Relaxed surfaces of Ca3GaO (Pm-3m)

Miller indices refer to the conventional cell with roughly a = 4.8 Å. A slab's termination, or an adsorbate's site, needn't be the most stable one. Unless it was free, the lattice is the bulk crystal's, which may come from another functional.

A (100) slab with N added as an adsorbate (Ca12Ga4NO4), relaxed in RPBE with the first 15 atoms held:
21
Lattice="4.8863 0 0 0 4.8863 0 0 0 31.9645" pbc="T T F"
Ca 2.443 2.443 6.264
Ga 0 0 6.668
Ca 2.443 0 8.741
Ca 0 2.443 8.741
O 2.443 2.443 8.673
Ga 0 0 11.101
Ca 2.443 2.443 11.101
Ca 2.443 0 13.522
Ca 0 2.443 13.522
O 2.443 2.443 13.522
Ga 0 0 15.943
Ca 2.443 2.443 15.943
Ca 2.443 0 18.363
Ca 0 2.443 18.363
O 2.443 2.443 18.363
Ca 2.443 2.444 20.805
Ga 0 0.001 20.922
N 0 0.001 22.928
O 2.443 2.444 23.081
Ca 2.443 0.001 23.192
Ca 0 2.444 23.191
